Relaxed structures: I-43d Bi4Ge3O12(110) on F-43m CuI(110)

2 cells of Bi4Ge3O12(110) on 6 of CuI(110), with [001] along [1-1-1]; the film is strained by −1.0% and −1.0% in the plane and +0.7% along its normal. The learned potential PET-MAD placed the film on the substrate, for up to three pairs of terminations. DFT then relaxed up to 6 Å on each side of the interface, with the rest of the substrate held and the rest of the film rigid, and the same atoms of each slab alone.

The interface (40 Bi, 54 Cu, 30 Ge, 54 I and 120 O atoms), relaxed in r2SCAN+rVV10:
298
Lattice="8.4643 5.9851 0 -8.4643 11.9703 0 0 0 51.2" pbc="T T F"
I -2.132 7.417 6.774
I 2.1 7.417 6.774
I 6.332 7.417 6.774
I -6.365 13.402 6.774
I -2.132 13.402 6.774
I 2.1 13.402 6.774
Cu -0.018 0.667 7.965
Cu -4.25 6.653 7.965
Cu -0.018 6.653 7.965
Cu 4.214 6.653 7.965
Cu -4.25 12.638 7.965
Cu -0.018 12.638 7.965
Cu 2.138 2.717 8.956
Cu -2.095 8.703 8.956
Cu 2.138 8.703 8.956
Cu 6.37 8.703 8.956
Cu -2.095 14.688 8.956
Cu 2.138 14.688 8.956
I 0.013 4.346 9.088
I 4.246 4.346 9.088
I -4.219 10.332 9.088
I 0.013 10.332 9.088
I 4.246 10.332 9.088
I 0.013 16.317 9.088
Cu 0.006 5.941 11.089
Cu 4.238 5.941 11.089
Cu -4.226 11.926 11.089
Cu 0.006 11.926 11.089
Cu 4.238 11.926 11.089
Cu 0.006 17.911 11.089
I -2.112 7.434 11.212
I 2.12 7.434 11.212
I 6.353 7.434 11.212
I -6.344 13.419 11.212
I -2.112 13.419 11.212
I 2.12 13.419 11.212
Cu -2.116 2.993 13.286
Cu 2.116 2.993 13.286
I 0 4.489 13.286
I 4.232 4.489 13.286
Cu -6.348 8.978 13.286
Cu -2.116 8.978 13.286
Cu 2.116 8.978 13.286
I -4.232 10.474 13.286
I 0 10.474 13.286
I 4.232 10.474 13.286
Cu -2.116 14.963 13.286
I 0 16.459 13.286
Cu 0 0 15.402
I 2.116 1.496 15.402
Cu -4.232 5.985 15.402
Cu 0 5.985 15.402
Cu 4.232 5.985 15.402
I -2.116 7.481 15.402
I 2.116 7.481 15.402
I 6.348 7.481 15.402
Cu -4.232 11.97 15.402
Cu 0 11.97 15.402
I -2.116 13.467 15.402
I 2.116 13.467 15.402
Cu -2.116 2.993 17.518
Cu 2.116 2.993 17.518
I 0 4.489 17.518
I 4.232 4.489 17.518
Cu -6.348 8.978 17.518
Cu -2.116 8.978 17.518
Cu 2.116 8.978 17.518
I -4.232 10.474 17.518
I 0 10.474 17.518
I 4.232 10.474 17.518
Cu -2.116 14.963 17.518
I 0 16.459 17.518
I 6.382 7.404 19.542
Cu 4.22 5.989 19.638
I -2.139 7.396 19.588
I 2.1 7.463 19.634
I -6.359 13.415 19.597
I 2.08 13.401 19.583
I -2.109 13.451 19.612
Cu 0.015 5.934 19.682
Cu -4.237 11.935 19.656
Cu 0.022 17.848 19.733
Cu -0.051 11.896 19.838
Cu 4.193 11.924 19.821
I 4.297 4.353 21.619
Cu 2.197 2.865 21.728
I 0.027 4.374 21.749
Cu 6.367 8.906 21.654
Cu -2.476 8.615 21.833
Cu -6.021 8.809 21.775
Cu 2.007 8.859 21.829
I -0.22 10.221 21.787
I 4.198 10.294 21.799
I -4.175 10.564 21.827
Cu -1.873 14.851 21.754
I 0.248 16.406 21.877
Cu -4.294 6.892 22.413
Cu -0.53 12.702 22.466
Cu -0.158 6.455 23.195
I 6.381 7.039 23.422
I 1.841 13.085 23.61
Cu 4.029 5.763 23.68
I 2.028 7.414 23.957
I -6.103 13.618 23.994
I -2.325 7.358 24.07
Cu -8.026 11.769 24.124
I -2.116 13.88 24.087
Cu -5.56 11.152 24.244
O -4.92 9.586 25.128
O 4.29 5.419 25.621
O 0.132 9.373 26.032
Bi -1.15 11.161 25.953
O 0.158 0.27 26.081
Bi -1.028 2.29 26.099
O 4.598 8.488 26.39
O -3.786 11.783 26.5
Ge -4.082 10.026 26.553
Ge 4.654 6.738 26.676
Bi 2.476 4.322 26.975
O -2.384 9.665 26.958
Bi 2.411 13.211 27.012
O 0.875 11.575 27.203
O 6.304 6.851 27.348
O -1.647 4.094 27.423
O 0.784 2.466 27.453
Ge 0.95 9.797 27.482
Ge 0.974 0.697 27.564
O -1.592 12.818 27.567
O 3.496 6.143 27.918
O -4.926 9.14 27.861
O 2.459 9.071 27.92
O -5.918 12.046 27.954
O -1.242 6.867 28.074
Bi 4.505 9.724 28.133
O -1.393 15.696 28.054
O 1.009 5.28 28.239
O 0.999 14.254 28.171
Bi -3.889 12.867 28.269
Ge -0.765 5.245 28.412
Ge -0.761 14.13 28.396
O 3.264 3.27 28.65
O 3.214 12.164 28.703
O 0.038 9.533 28.974
O 0.159 0.266 29.072
Bi -1.863 8.503 29.248
Bi 6.64 5.414 29.295
Bi 2.203 7.054 29.44
Bi -6.174 10.058 29.424
O 4.229 8.162 29.745
O -4.179 11.141 29.745
O -0.997 4.629 30.05
O -0.961 13.618 30.072
Ge 3.597 3.816 30.304
Ge 3.621 12.769 30.31
O -3.123 6.6 30.454
O -3.159 15.571 30.489
Bi 0.249 2.527 30.608
O 3.21 5.499 30.605
O -5.193 8.48 30.594
Bi 0.262 11.511 30.608
O 6.759 7.601 30.79
O -1.684 10.592 30.842
O -0.656 7.621 30.945
O -0.685 16.542 31.012
Ge 5.218 8.275 31.231
Ge -3.227 11.268 31.249
O 2.624 2.945 31.474
O 2.624 11.923 31.474
O 5.107 9.969 31.629
O -3.358 12.962 31.629
Bi -1.847 5.539 31.839
Bi -1.847 14.517 31.839
O 1.938 7.445 31.874
O -6.527 10.438 31.874
O 0.843 0.992 32.043
O 0.843 9.97 32.043
Ge 0.426 8.274 32.16
Ge 0.426 17.252 32.16
O -0.337 3.588 32.446
O -0.337 12.566 32.446
O 4.706 7.43 32.681
O -3.758 10.423 32.681
Bi 3.079 6.022 33.078
Bi -5.385 9.015 33.078
Bi 3.08 10.512 33.095
Bi -5.384 13.504 33.095
O -3.758 5.934 33.492
O -3.758 14.912 33.492
O -0.338 8.078 33.729
O -0.338 17.055 33.729
Ge 0.428 3.785 34.014
Ge 0.428 12.763 34.014
O 0.846 5.48 34.133
O 0.846 14.458 34.133
O 1.942 2.959 34.301
Bi 6.617 7.034 34.334
Bi -1.848 10.026 34.334
O 1.942 11.937 34.301
O 5.103 5.48 34.546
O -3.361 8.473 34.546
O 2.624 7.431 34.7
O -5.84 10.424 34.7
Ge 5.194 3.781 34.953
Ge -3.27 6.773 34.953
O -0.675 3.123 35.205
O -0.675 12.1 35.205
O -1.7 6.125 35.365
O -1.7 15.103 35.365
Bi 0.273 7.032 35.569
O 3.337 9.968 35.603
O -5.128 12.961 35.603
Bi 0.273 16.009 35.569
O 5.343 8.094 35.767
O -3.121 11.086 35.767
Ge 3.607 8.264 35.889
Ge -4.857 11.257 35.889
O 7.405 6.108 36.173
O -1.06 9.101 36.173
O 4.249 3.591 36.419
O -4.215 6.584 36.419
Bi 2.371 2.539 36.811
Bi -1.856 4.031 36.818
Bi 2.371 11.517 36.811
Bi -1.856 13.009 36.818
O 0.018 5.088 37.212
O 0.018 14.066 37.212
O 3.175 7.606 37.458
O -5.289 10.598 37.458
Ge 7.841 6.766 37.74
Ge -0.623 9.759 37.74
O 1.112 9.587 37.861
O -7.352 12.579 37.861
O -0.888 2.486 38.025
O -0.888 11.464 38.025
Bi 4.505 5.535 38.061
Bi -3.959 8.528 38.061
O 2.532 4.627 38.264
O 2.532 13.605 38.264
O 3.549 10.608 38.428
O -4.915 13.601 38.428
Ge 0.963 5.279 38.677
Ge 0.963 14.256 38.677
O 6.8 5.979 38.907
O -1.664 8.971 38.907
O 0.857 6.965 39.089
O 0.857 15.943 39.089
O -2.321 4.307 39.273
Bi 2.368 8.503 39.297
Bi -6.096 11.496 39.297
O -2.321 13.285 39.273
O 5.109 3.927 39.375
O -3.356 6.92 39.375
Ge 4.696 11.232 39.595
Ge -3.768 14.224 39.595
O 3.91 6.635 39.899
O -4.554 9.627 39.899
O 0.547 4.41 40.168
O 0.547 13.388 40.168
Bi -1.139 2.849 40.428
Bi -1.139 11.827 40.428
Bi -1.231 7.532 40.585
Bi -1.231 16.51 40.585
O 0.244 9.107 40.826
O -8.22 12.1 40.826
O 4.088 11.102 41.254
O -4.377 14.095 41.254
Ge 4.554 6.651 41.55
Ge -3.91 9.644 41.55
Bi 2.172 4.148 41.765
O 5.83 5.523 41.823
O 5.312 8.252 41.762
O -2.634 8.516 41.823
O -3.153 11.244 41.762
Bi 2.172 13.126 41.765
O 0.86 2.439 41.898
O -1.584 4.416 41.928
O 0.86 11.416 41.898
O -1.584 13.394 41.928
Ge 0.931 0.766 42.318
Ge 0.931 9.744 42.318
O 2.507 8.882 42.462
O -5.957 11.874 42.462
O 3.167 6.211 42.556
O -5.297 9.204 42.556
O -0.051 6.761 42.681
O -0.051 15.739 42.681
Bi 4.937 10.039 42.935
Bi -3.527 13.032 42.935
Ge -0.617 5.167 43.268
Ge -0.617 14.145 43.268
O 1.021 4.558 43.507
O 1.021 13.536 43.507
Bi 1.639 7.43 43.852
O 0.365 9.216 43.864
Bi -6.825 10.422 43.852
O -8.099 12.209 43.864
O -1.912 5.041 44.377
O -1.912 14.018 44.377

The strained slab of I-43d Bi4Ge3O12(110) alone (40 Bi, 30 Ge and 120 O atoms), relaxed in r2SCAN+rVV10:
190
Lattice="8.4643 5.9851 0 -8.4643 11.9703 0 0 0 32" pbc="T T F"
O 4.008 5.622 6.588
O -4.456 8.615 6.588
O 0.25 0.392 7.091
Bi -1.017 2.197 7.111
O 0.249 9.37 7.092
Bi -1.018 11.175 7.11
O 4.537 8.547 7.47
O -3.927 11.54 7.47
Ge 4.566 6.797 7.698
Ge -3.898 9.79 7.698
Bi 2.538 4.418 8.018
Bi 2.538 13.396 8.018
O 6.26 6.805 8.283
O -2.203 9.798 8.283
O -1.638 4.034 8.391
O -1.637 13.012 8.391
O 0.644 2.534 8.502
O 0.643 11.512 8.501
Ge 0.932 0.761 8.636
Ge 0.931 9.738 8.636
O 3.544 6.128 9.04
O -4.92 9.121 9.04
O -1.409 6.779 9.12
O 2.494 9.134 9.067
O -5.97 12.126 9.067
O -1.409 15.756 9.12
O 0.988 5.37 9.2
Bi 4.542 9.759 9.22
Bi -3.922 12.752 9.22
O 0.988 14.348 9.2
Ge -0.777 5.197 9.403
Ge -0.777 14.174 9.404
O 3.267 3.265 9.694
O 3.267 12.243 9.694
O 0.109 0.314 10.131
O 0.108 9.292 10.131
Bi 6.597 5.433 10.364
Bi -1.868 8.426 10.364
Bi 2.212 7.075 10.525
Bi -6.251 10.068 10.525
O 4.261 8.136 10.791
O -4.203 11.128 10.791
O -1.025 4.593 11.051
O -1.025 13.57 11.051
Ge 3.587 3.797 11.35
Ge 3.586 12.774 11.35
O -3.166 6.619 11.572
O -3.166 15.597 11.572
Bi 0.247 2.514 11.655
O 3.172 5.471 11.673
O -5.293 8.464 11.673
Bi 0.247 11.492 11.655
O 6.768 7.58 11.876
O -1.696 10.572 11.876
O -0.674 7.541 12.034
O -0.674 16.519 12.034
Ge 5.223 8.256 12.288
Ge -3.241 11.248 12.288
O 2.614 2.923 12.52
O 2.614 11.901 12.52
O 5.096 9.947 12.674
O -3.368 12.94 12.674
Bi -1.857 5.518 12.885
O 1.927 7.423 12.92
O -6.537 10.416 12.92
Bi -1.857 14.495 12.885
O 0.833 0.97 13.088
O 0.833 9.948 13.088
Ge 0.416 8.253 13.206
Ge 0.416 17.23 13.206
O -0.347 3.566 13.492
O -0.347 12.544 13.492
O 4.696 7.408 13.727
O -3.768 10.401 13.727
Bi 3.069 6.001 14.124
Bi -5.395 8.993 14.124
Bi 3.07 10.49 14.141
Bi -5.394 13.483 14.141
O -3.768 5.912 14.537
O -3.768 14.89 14.537
O -0.348 8.056 14.774
O -0.348 17.034 14.774
Ge 0.417 3.763 15.059
Ge 0.418 12.741 15.059
O 0.836 5.458 15.179
O 0.836 14.436 15.179
O 1.932 2.938 15.346
O 1.932 11.915 15.346
Bi 6.606 7.012 15.38
Bi -1.858 10.004 15.38
O 5.093 5.458 15.591
O -3.371 8.451 15.591
O 2.614 7.409 15.746
O -5.851 10.402 15.746
Ge 5.184 3.759 15.999
Ge -3.281 6.752 15.999
O -0.685 3.101 16.25
O -0.685 12.079 16.25
O -1.71 6.103 16.411
O -1.71 15.081 16.411
Bi 0.263 7.01 16.614
O 3.326 9.947 16.649
O -5.138 12.939 16.649
Bi 0.263 15.988 16.614
O 5.333 8.072 16.813
O -3.131 11.065 16.813
Ge 3.597 8.243 16.935
Ge -4.867 11.235 16.935
O 7.394 6.087 17.218
O -1.07 9.079 17.218
O 4.239 3.569 17.464
O -4.226 6.562 17.464
Bi 2.361 2.517 17.857
Bi -1.866 4.01 17.864
Bi 2.361 11.495 17.857
Bi -1.866 12.987 17.864
O 0.008 5.066 18.258
O 0.008 14.044 18.258
O 3.165 7.584 18.504
O -5.299 10.577 18.504
Ge 7.831 6.745 18.786
Ge -0.633 9.737 18.786
O 1.102 9.565 18.906
O -7.362 12.558 18.906
O -0.898 2.465 19.071
Bi 4.495 5.513 19.107
Bi -3.969 8.506 19.107
O -0.898 11.443 19.071
O 2.522 4.606 19.31
O 2.522 13.583 19.31
O 3.539 10.587 19.474
O -4.926 13.579 19.474
Ge 0.953 5.257 19.723
Ge 0.953 14.235 19.723
O 6.79 5.957 19.953
O -1.674 8.95 19.953
O 0.847 6.943 20.135
O 0.847 15.921 20.135
O -2.331 4.285 20.319
Bi 2.358 8.481 20.343
Bi -6.106 11.474 20.343
O -2.331 13.263 20.319
O 5.098 3.905 20.421
O -3.366 6.898 20.421
Ge 4.686 11.21 20.64
Ge -3.778 14.202 20.64
O 3.9 6.613 20.944
O -4.564 9.605 20.944
O 0.537 4.388 21.214
O 0.537 13.366 21.214
Bi -1.15 2.827 21.474
Bi -1.15 11.805 21.474
Bi -1.241 7.51 21.631
Bi -1.241 16.488 21.631
O 0.234 9.085 21.871
O -8.23 12.078 21.871
O 4.077 11.081 22.3
O -4.387 14.073 22.3
Ge 4.544 6.629 22.596
Ge -3.92 9.622 22.596
Bi 2.162 4.126 22.81
O 5.301 8.23 22.808
O -3.163 11.222 22.808
Bi 2.162 13.104 22.81
O 0.85 2.417 22.944
O 5.82 5.501 22.869
O -2.644 8.494 22.869
O 0.85 11.395 22.944
O -1.594 4.394 22.974
O -1.594 13.372 22.974
Ge 0.921 0.745 23.363
Ge 0.921 9.722 23.363
O 2.497 8.86 23.507
O -5.967 11.853 23.507
O 3.157 6.19 23.601
O -5.307 9.182 23.601
O -0.062 6.74 23.727
O -0.062 15.717 23.727
Bi 4.927 10.017 23.98
Bi -3.537 13.01 23.98
Ge -0.627 5.145 24.314
Ge -0.627 14.123 24.314
O 1.011 4.536 24.553
O 1.011 13.514 24.553
Bi 1.629 7.408 24.898
O 0.355 9.195 24.91
Bi -6.835 10.401 24.898
O -8.109 12.187 24.91
O -1.922 5.019 25.423
O -1.922 13.997 25.423

The interface (40 Bi, 54 Cu, 30 Ge, 54 I and 120 O atoms), relaxed in r2SCAN+rVV10:
298
Lattice="8.4643 5.9851 0 -8.4643 11.9703 0 0 0 50.4" pbc="T T F"
I -2.132 7.417 6.777
I 2.1 7.417 6.777
I 6.332 7.417 6.777
I -6.365 13.402 6.777
I -2.132 13.402 6.777
I 2.1 13.402 6.777
Cu -0.018 0.667 7.968
Cu -4.25 6.653 7.968
Cu -0.018 6.653 7.968
Cu 4.214 6.653 7.968
Cu -4.25 12.638 7.968
Cu -0.018 12.638 7.968
Cu 2.138 2.717 8.96
Cu -2.095 8.703 8.96
Cu 2.138 8.703 8.96
Cu 6.37 8.703 8.96
Cu -2.095 14.688 8.96
Cu 2.138 14.688 8.96
I 0.013 4.346 9.092
I 4.246 4.346 9.092
I -4.219 10.332 9.092
I 0.013 10.332 9.092
I 4.246 10.332 9.092
I 0.013 16.317 9.092
Cu 0.006 5.941 11.093
Cu 4.238 5.941 11.093
Cu -4.226 11.926 11.093
Cu 0.006 11.926 11.093
Cu 4.238 11.926 11.093
Cu 0.006 17.911 11.093
I -2.112 7.434 11.215
I 2.12 7.434 11.215
I 6.353 7.434 11.215
I -6.344 13.419 11.215
I -2.112 13.419 11.215
I 2.12 13.419 11.215
Cu -2.116 2.993 13.289
Cu 2.116 2.993 13.289
I 0 4.489 13.289
I 4.232 4.489 13.289
Cu -6.348 8.978 13.289
Cu -2.116 8.978 13.289
Cu 2.116 8.978 13.289
I -4.232 10.474 13.289
I 0 10.474 13.289
I 4.232 10.474 13.289
Cu -2.116 14.963 13.289
I 0 16.459 13.289
Cu 0 0 15.405
I 2.116 1.496 15.405
Cu -4.232 5.985 15.405
Cu 0 5.985 15.405
Cu 4.232 5.985 15.405
I -2.116 7.481 15.405
I 2.116 7.481 15.405
I 6.348 7.481 15.405
Cu -4.232 11.97 15.405
Cu 0 11.97 15.405
I -2.116 13.467 15.405
I 2.116 13.467 15.405
Cu -2.116 2.993 17.521
Cu 2.116 2.993 17.521
I 0 4.489 17.521
I 4.232 4.489 17.521
Cu -6.348 8.978 17.521
Cu -2.116 8.978 17.521
Cu 2.116 8.978 17.521
I -4.232 10.474 17.521
I 0 10.474 17.521
I 4.232 10.474 17.521
Cu -2.116 14.963 17.521
I 0 16.459 17.521
I 6.377 7.417 19.541
I -6.368 13.351 19.49
I -2.079 7.393 19.565
I 2.177 7.441 19.622
I -2.118 13.358 19.572
I 2.076 13.418 19.602
Cu 0.058 5.963 19.676
Cu 4.219 11.938 19.687
Cu 4.284 5.926 19.849
Cu -4.226 11.864 19.812
Cu 0.006 11.873 19.825
Cu -0.012 17.808 19.774
Cu 2.089 2.99 21.569
Cu 6.08 8.839 21.627
I -4.176 10.03 21.605
I -0.051 4.382 21.68
I 4.285 4.306 21.824
Cu -1.886 8.648 21.821
Cu 2.526 8.736 21.825
I 0.17 10.259 21.818
Cu 1.764 14.686 21.82
I 4.237 10.627 21.941
Cu -2.085 14.45 21.9
I -0.238 16.353 21.928
Cu -3.786 12.462 22.337
Cu 4.481 6.893 22.37
Cu 0.076 12.729 22.697
Cu -0.177 6.57 22.947
I -6.198 12.917 23.127
I 6.452 7.669 23.82
I 2.225 7.154 23.893
I -2.217 7.457 24.043
I -2.064 13.11 24.058
I 2.085 13.574 24.061
Cu 7.449 5.315 24.247
Cu 4.18 11.82 24.282
Bi 1.919 1.764 26.086
Bi 1.077 10.199 26.113
O 3.644 11.514 26.093
O -1.172 16.935 26.099
O -4.663 14.607 26.164
O 4.968 7.041 26.414
O -3.282 10.204 26.464
O -0.296 8.617 26.56
Ge 3.329 7.321 26.659
O -5.701 11.873 26.728
Ge -4.906 10.359 26.838
Bi -0.182 15.073 26.839
Bi -0.168 6.054 26.905
O -0.609 1.956 27.044
O -2.056 5.137 26.952
O 2.755 8.904 26.961
O -0.632 11.399 26.957
Ge -3.622 5.824 27.303
O -2 14.129 27.273
O 2.322 6.167 27.446
O -6.026 9.266 27.494
Ge -3.578 14.809 27.518
Bi 6.467 6.118 27.706
O -3.437 7.567 27.653
Bi -1.921 9.1 27.918
O 4.865 4.516 28.002
O 1.557 10.909 28.161
O 1.746 2.085 28.287
O 0.462 4.489 28.271
Ge 0.083 2.787 28.392
Ge 0.114 11.937 28.44
O 0.595 13.605 28.547
O -0.469 16.251 28.609
O -0.71 7.064 28.717
O 4.386 11.118 28.9
O -4.067 13.954 28.996
Bi 2.885 5.056 29.297
Bi -5.622 8.046 29.318
Bi 2.891 9.609 29.358
Bi -5.622 12.53 29.487
O -4.105 9.635 29.635
O 4.316 6.635 29.657
O -0.716 2.598 29.928
O -0.778 11.562 29.897
Ge 0.143 7.342 30.238
Ge 0.163 16.311 30.238
O 0.518 9.042 30.337
O -7.862 12.009 30.439
Bi -2.144 4.65 30.534
O 1.641 6.493 30.458
Bi -2.159 13.613 30.534
O 1.686 15.474 30.479
O 4.798 9.09 30.811
O 2.295 11.046 30.898
O -3.708 12.081 30.864
O 2.31 1.992 30.954
Ge 4.889 7.363 31.143
Ge -3.573 10.348 31.151
O -0.992 6.706 31.406
O -0.991 15.684 31.406
O 6.459 6.705 31.561
O -2.006 9.698 31.561
Bi -0.036 1.626 31.771
O 3.023 4.559 31.806
Bi -0.036 10.604 31.771
O 3.023 13.536 31.806
O -3.427 5.678 31.974
O -3.427 14.655 31.974
Ge 3.3 2.857 32.092
Ge 3.3 11.835 32.092
O -1.372 3.7 32.378
O -1.372 12.678 32.378
O 3.931 7.174 32.613
O -4.533 10.167 32.613
Bi 6.295 4.614 33.027
Bi 2.062 6.109 33.01
Bi -2.17 7.606 33.027
Bi -6.402 9.102 33.01
O -0.301 8.671 33.424
O -0.301 17.648 33.424
O 2.86 2.202 33.661
O 2.86 11.18 33.661
Ge -0.931 4.355 33.945
Ge -0.931 13.333 33.945
O 0.806 4.185 34.065
O 0.806 13.162 34.065
O -1.205 6.058 34.232
O -1.205 15.036 34.232
Bi 4.194 9.107 34.266
Bi -4.27 12.1 34.266
O 2.225 8.198 34.477
O -6.239 11.191 34.477
O 3.238 5.21 34.632
O -5.226 8.203 34.632
Ge 0.653 8.85 34.885
Ge -7.811 11.843 34.885
O -1.924 3.536 35.136
O -1.924 12.514 35.136
O 0.565 1.569 35.297
O 0.565 10.546 35.297
Bi 2.078 3.127 35.5
O 5.868 5.037 35.535
O -2.596 8.029 35.535
Bi 2.078 12.105 35.5
O 4.769 7.553 35.699
O -3.695 10.546 35.699
Ge 4.351 5.86 35.821
Ge -4.113 8.852 35.821
O 3.584 10.159 36.104
O -4.88 13.151 36.104
O 0.159 8.022 36.35
O 0.159 17 36.35
Bi -1.461 2.12 36.75
Bi -1.458 6.603 36.743
Bi -1.461 11.098 36.75
Bi -1.458 15.581 36.743
O 0.16 3.535 37.144
O 0.161 12.512 37.144
O 3.587 5.672 37.39
O -4.877 8.665 37.39
Ge 4.35 10.351 37.672
Ge -4.114 13.344 37.672
O -3.698 6.059 37.792
O -3.697 15.037 37.792
Bi 2.078 7.616 37.993
O 5.87 9.532 37.957
Bi -6.387 10.608 37.993
O -2.594 12.525 37.957
O 0.564 6.059 38.196
O 0.564 15.036 38.196
O 6.542 5.023 38.36
O -1.922 8.016 38.36
Ge 0.655 4.362 38.609
Ge 0.655 13.34 38.609
O 2.273 3.694 38.847
O 3.241 9.673 38.829
O -5.223 12.665 38.829
O 2.273 12.672 38.847
Bi 4.222 4.622 39.231
Bi -4.242 7.614 39.231
O 7.276 7.605 39.249
O -1.188 10.598 39.249
O 0.774 8.717 39.351
O -7.69 11.71 39.351
Ge 7.508 5.893 39.52
Ge -0.957 8.886 39.52
O 2.663 6.609 39.952
O -5.801 9.601 39.952
O -0.134 4.046 40.135
O -0.134 13.023 40.135
Bi 2.003 1.765 40.244
Bi 2.003 10.743 40.244
Bi -2.17 3.167 40.442
Bi -2.17 12.144 40.442
O 3.94 11.656 40.778
O -4.524 14.649 40.778
O 7.044 5.246 41.08
O 5.098 7.215 41.127
O -1.42 8.239 41.08
O -3.367 10.207 41.127
Ge 3.384 7.384 41.346
Ge -5.08 10.377 41.346
O 2.825 9.105 41.469
O -5.639 12.098 41.469
O -1.961 5.351 41.812
O -1.961 14.329 41.812
Bi -0.096 6.406 42.04
Bi -0.096 15.383 42.04
O -1.132 2.362 42.264
Ge -3.613 5.725 42.312
O -1.132 11.34 42.264
Ge -3.613 14.703 42.312
O 1.635 2.2 42.761
Ge 0.242 3.187 42.833
O 1.635 11.178 42.761
Ge 0.242 12.165 42.833
O 4.736 4.375 42.86
O -3.729 7.367 42.86
Bi 6.167 5.917 42.968
O 2.923 7.143 43.018
Bi -2.298 8.909 42.968
O -5.541 10.136 43.018
O 4.412 10.42 43.425
O -4.053 13.413 43.425
O 0.39 4.732 43.456
O 0.39 13.71 43.456
O -0.655 7.678 43.564
Bi 2.636 9.315 43.605
Bi -5.828 12.308 43.605
O -0.655 16.656 43.564
